Relaxed surfaces of HfGa5ZnN7 (Cm)

Miller indices refer to the conventional cell with roughly a = 23.1 Å, b = 3.2 Å, c = 4.5 Å, beta = 101.4°. A slab's termination, or an adsorbate's site, needn't be the most stable one. Unless it was free, the lattice is the bulk crystal's, which may come from another functional.

A (100) slab (5 Ga, 1 Hf, 7 N and 1 Zn atoms), relaxed in r2SCAN with the first 6 atoms held:
14
Lattice="3.2441 0 0 0 4.5239 0 0 0 24.8594" pbc="T T F"
Ga 0 4.517 10.64
N 1.622 3.404 10.676
Ga 1.622 2.252 12.22
N 0 1.141 12.257
N 1.622 3.399 13.837
Ga 0 4.511 13.808
N 1.622 3.442 7.49
Ga 0 4.311 7.691
N 0 1.169 9.047
Ga 1.622 2.262 9.032
N 0 1.029 15.446
Hf 1.622 2.226 15.62
N 1.622 3.351 17.215
Zn 0 4.266 17.159

A (010) slab (35 Ga, 7 Hf, 49 N and 7 Zn atoms), relaxed in r2SCAN:
98
Lattice="4.5239 0 0 -0.0689 22.8385 0 0 0 24.7323" pbc="T T F"
Hf 4.302 0.019 7.259
N 0.874 1.596 7.452
N 0.891 11.38 7.501
N 1.101 14.853 7.49
N 1.127 4.888 7.558
N 1.113 8.093 7.558
N 1.059 18.044 7.57
N 0.921 21.306 7.576
Ga 0.202 9.699 7.72
Zn 0.144 13.21 7.655
Ga 0.188 3.322 7.814
Ga 0.223 6.494 7.8
Ga 0.168 16.383 7.771
Ga 0.128 19.58 7.817
Hf 2.264 11.477 8.958
N 3.203 22.828 8.992
Zn 2.183 1.734 9.069
N 3.37 3.326 9.149
Ga 2.276 4.911 9.138
Ga 2.268 8.105 9.122
N 3.385 9.683 9.139
N 3.241 13.216 9.064
Ga 2.19 14.814 9.075
Ga 2.21 17.982 9.137
Ga 2.147 21.2 9.096
N 3.38 6.513 9.163
N 3.339 16.441 9.155
N 3.29 19.649 9.162
Hf 4.473 0.079 10.674
N 1.025 1.74 10.728
Ga 0.014 9.729 10.745
N 1.081 11.36 10.685
Zn 4.447 13.236 10.703
N 1.124 14.85 10.745
Ga 4.486 3.369 10.787
N 1.132 4.944 10.759
Ga 0.003 6.537 10.788
N 1.143 8.131 10.765
Ga -0.049 16.36 10.776
N 1.075 18.026 10.765
Ga 4.451 19.559 10.788
N 1.073 21.205 10.752
Zn 2.199 1.792 12.366
N 3.39 3.387 12.366
Ga 2.247 4.94 12.366
N 3.385 6.547 12.366
Ga 2.262 8.137 12.366
N 3.421 9.737 12.366
Hf 2.24 11.498 12.366
N 3.287 13.191 12.366
Ga 2.187 14.794 12.366
N 3.347 16.421 12.366
Ga 2.19 17.959 12.366
N 3.323 19.609 12.366
Ga 2.186 21.165 12.366
N 3.26 22.807 12.366
Ga 4.486 3.369 13.945
Ga 0.003 6.537 13.944
Ga 4.451 19.559 13.944
N 1.025 1.74 14.005
N 1.132 4.944 13.973
N 1.143 8.131 13.967
Ga 0.014 9.729 13.987
N 1.081 11.36 14.047
Zn 4.447 13.236 14.029
N 1.124 14.85 13.987
Ga -0.049 16.36 13.956
N 1.075 18.026 13.967
N 1.073 21.205 13.98
Hf 4.473 0.079 14.059
N 3.37 3.326 15.584
Ga 2.276 4.911 15.595
N 3.38 6.513 15.569
Ga 2.268 8.105 15.611
N 3.385 9.683 15.593
N 3.339 16.441 15.578
Ga 2.21 17.982 15.596
N 3.29 19.649 15.57
Ga 2.147 21.2 15.637
Zn 2.183 1.734 15.663
N 3.241 13.216 15.668
Ga 2.19 14.814 15.657
N 3.203 22.828 15.74
Hf 2.264 11.477 15.774
Ga 0.188 3.322 16.918
Ga 0.223 6.494 16.932
Ga 0.128 19.58 16.915
Ga 0.202 9.699 17.013
Ga 0.168 16.383 16.962
Zn 0.144 13.21 17.077
N 1.127 4.888 17.174
N 1.113 8.093 17.174
N 0.891 11.38 17.232
N 1.101 14.853 17.243
N 1.059 18.044 17.162
N 0.921 21.306 17.157
N 0.874 1.596 17.28
Hf 4.302 0.019 17.473

A (91-2) slab (35 Ga, 7 Hf, 49 N and 7 Zn atoms), relaxed in r2SCAN with the first 42 atoms held:
98
Lattice="7.9096 0 0 2.5308 13.1227 0 0 0 24.8761" pbc="T T F"
N 5.912 0.122 10.729
Zn 7.922 0.203 10.736
Ga 2.645 2.023 10.786
N 0.701 2.07 10.815
Ga 5.284 3.843 10.846
N 3.318 3.882 10.843
N 5.828 11.211 10.829
Hf 7.856 11.353 10.833
N 5.939 5.717 10.864
Ga 7.906 5.679 10.869
Ga 2.618 7.51 10.895
N 8.562 7.549 10.891
Ga 5.241 9.348 10.918
N 3.275 9.38 10.917
N 3.251 1.036 12.344
Zn 5.26 1.117 12.351
Ga 7.893 2.938 12.4
N 5.949 2.984 12.429
N 3.167 12.125 12.444
Hf 5.195 12.267 12.448
Ga 2.623 4.757 12.46
N 8.567 4.797 12.457
N 3.278 6.631 12.478
Ga 5.245 6.593 12.483
Ga 7.867 8.424 12.509
N 5.901 8.464 12.506
Ga 2.58 10.262 12.532
N 8.523 10.295 12.532
N 0.59 1.95 13.958
Zn 2.599 2.031 13.965
N 3.288 3.898 14.044
Ga 5.232 3.852 14.015
Hf 7.913 0.058 14.063
N 5.905 5.711 14.072
Ga 7.871 5.671 14.075
Ga 2.584 7.507 14.098
N 8.526 7.546 14.093
Ga 5.206 9.338 14.124
N 3.24 9.378 14.12
N 5.862 11.209 14.146
Ga 7.829 11.176 14.147
N 8.415 13.039 14.059
Hf 5.472 9.135 7.423
N 5.963 0.21 7.559
N 0.682 2.059 7.62
N 3.292 3.9 7.646
N 3.463 9.16 7.582
N 5.904 10.962 7.612
N 5.896 5.784 7.659
N 8.502 7.562 7.671
Zn 7.657 11.669 7.69
Ga 7.77 0.406 7.816
Ga 2.51 2.216 7.864
Ga 5.117 4.079 7.879
Ga 7.732 5.878 7.924
Ga 2.445 7.621 7.875
N 3.228 12.311 9.038
Zn 5.218 12.319 8.969
Ga 5.269 1.102 9.119
Hf 2.741 10.385 9.101
N 3.337 1.089 9.159
Ga 7.909 2.938 9.207
N 5.953 2.964 9.2
Ga 2.617 4.767 9.238
N 8.57 4.793 9.239
N 8.621 10.294 9.232
N 3.273 6.608 9.274
Ga 5.235 6.612 9.3
N 5.941 8.448 9.318
Ga 7.921 8.489 9.304
N 5.851 2.881 15.588
Hf 5.206 1.016 15.689
Zn 7.865 2.9 15.702
Ga 2.555 4.704 15.667
N 8.541 4.77 15.665
N 3.27 6.565 15.683
Ga 5.227 6.568 15.737
N 5.902 8.436 15.702
Ga 7.854 8.421 15.748
N 8.528 10.271 15.742
N 3.177 0.876 15.819
Ga 2.572 10.276 15.783
N 3.218 12.129 15.793
Ga 5.17 12.143 15.812
Zn 5.064 4.033 17.038
Ga 7.707 5.835 17.024
Ga 2.461 7.653 17.04
Ga 7.788 0.178 17.13
Ga 5.092 9.502 17.079
Ga 7.705 11.361 17.086
N 3.139 3.654 17.169
N 5.894 5.717 17.303
N 8.548 7.494 17.281
N 3.267 9.315 17.295
N 5.882 11.178 17.342
N 8.484 13.046 17.296
N 0.646 1.822 17.352
Hf 2.586 1.861 17.537

A (110) slab (40 Ga, 8 Hf, 56 N and 8 Zn atoms), relaxed in r2SCAN with the first 40 atoms held:
112
Lattice="9.0478 0 0 2.2275 11.5339 0 0 0 27.8475" pbc="T T F"
N 3.399 8.945 11.822
N 7.923 8.945 11.822
Hf 2.233 10.685 12.07
Hf 6.757 10.685 12.07
N 1.031 0.832 12.308
N 5.555 0.832 12.308
Ga 4.495 2.443 12.537
Ga 9.019 2.443 12.537
N 1.149 4.017 12.761
N 5.673 4.017 12.761
Ga 4.517 5.552 12.979
Ga 9.041 5.552 12.979
N 5.665 7.152 13.206
N 10.188 7.152 13.206
Ga 4.511 8.689 13.424
Ga 9.035 8.689 13.424
N 5.536 10.337 13.658
N 10.06 10.337 13.658
Zn 2.218 0.671 13.924
Zn 6.742 0.671 13.924
N 3.423 2.241 14.147
N 7.947 2.241 14.147
Ga 2.259 3.753 14.362
Ga 6.783 3.753 14.362
N 3.404 5.359 14.59
N 7.928 5.359 14.59
Ga 2.252 6.888 14.807
Ga 6.775 6.888 14.807
N 3.399 8.489 15.034
N 7.923 8.489 15.034
Hf 2.233 10.229 15.281
Hf 6.757 10.229 15.281
N 1.031 0.376 15.52
N 5.555 0.376 15.52
Ga 4.495 1.987 15.749
Ga 9.019 1.987 15.749
N 1.149 3.56 15.973
N 5.673 3.56 15.973
Ga 4.517 5.096 16.191
Ga 9.041 5.096 16.191
N 3.558 3.01 7.71
N 7.951 3.132 7.712
Zn 6.579 1.958 7.921
Ga 2.593 4.496 8.145
Ga 7.012 4.665 8.245
N 3.384 6.231 8.24
N 7.914 6.291 8.238
Ga 2.496 7.761 8.684
Ga 6.976 7.793 8.701
N 3.306 9.489 8.708
N 7.709 9.539 8.694
Hf 6.493 11.141 8.654
Hf 11.148 11.11 8.657
N 0.934 1.066 9.135
N 5.469 1.085 9.12
Ga 9.084 2.793 9.288
Ga 4.398 2.848 9.35
N 1.161 4.401 9.527
N 5.672 4.422 9.615
Ga 4.535 5.985 9.779
Ga 9.103 5.985 9.755
N 5.621 7.621 10.043
N 10.142 7.64 10.006
Ga 4.498 9.2 10.215
Ga 8.997 9.222 10.181
N 5.558 10.84 10.394
N 10.079 10.814 10.38
Zn 2.189 1.101 10.681
Zn 6.781 1.066 10.752
N 7.958 2.666 10.923
N 3.395 2.66 10.982
Ga 2.256 4.195 11.173
Ga 6.815 4.187 11.195
N 3.392 5.806 11.398
N 7.949 5.805 11.387
Ga 2.249 7.346 11.627
Ga 6.789 7.332 11.636
N 5.623 6.707 16.385
N 10.206 6.695 16.408
Ga 9.024 8.222 16.614
Ga 4.553 8.338 16.66
N 5.615 9.898 16.924
N 10.072 9.879 16.916
Zn 2.335 0.063 17.057
Zn 6.723 0.149 17.131
N 7.925 1.742 17.346
N 3.366 1.759 17.343
Ga 2.281 3.306 17.568
Ga 6.803 3.294 17.579
N 3.385 4.916 17.782
N 7.907 4.883 17.776
Ga 6.762 6.448 17.97
Ga 2.298 6.476 18.033
N 7.916 7.937 18.168
N 3.329 8.149 18.334
N 5.558 0.053 18.749
Ga 9.233 1.583 18.69
Ga 4.718 1.652 18.67
Hf 1.962 9.748 18.73
N 3.13 11.425 18.934
N 5.662 3.161 19.144
Ga 9.274 4.62 19.104
Ga 4.748 4.746 19.135
N 1.172 3.054 19.152
Hf 7.448 9.749 19.232
N 1.202 6.107 19.602
N 5.658 6.292 19.554
Ga 9.199 7.573 19.612
Ga 4.821 7.922 19.603
Zn 4.594 10.778 19.832
N 9.469 9.351 19.986
N 5.706 9.407 20.291
